Relaxed structures: PdSn2 with In on 2 of 16 Sn sites

The cell and atoms relaxed within their starting symmetry. The learned potential PET-MAD chose the sites of any additives.

The crystal (In2Pd8Sn14), relaxed in r2SCAN:
{"group": "Cc", "cell": {"a": 9.196, "b": 9.195, "c": 13.102, "beta": 110.47}, "sites": [["In", "4a", 0.0008, 0.1244, 0.25], ["Pd", "4a", 0.0653, 0.3774, 0.3829], ["Pd", "4a", 0.0661, 0.1258, 0.8828], ["Pd", "4a", 0.1819, 0.3754, 0.617], ["Pd", "4a", 0.1851, 0.1253, 0.1173], ["Sn", "4a", 0.0338, 0.1251, 0.4968], ["Sn", "4a", 0.2179, 0.3749, 0.001], ["Sn", "4a", 0.2489, 0.1251, 0.7489], ["Sn", "4a", 0.2499, 0.3749, 0.2511], ["Sn", "4a", 0.3741, 0.032, 0.9991], ["Sn", "4a", 0.3763, 0.2859, 0.5031], ["Sn", "4a", 0.4999, 0.1253, 0.25]]}
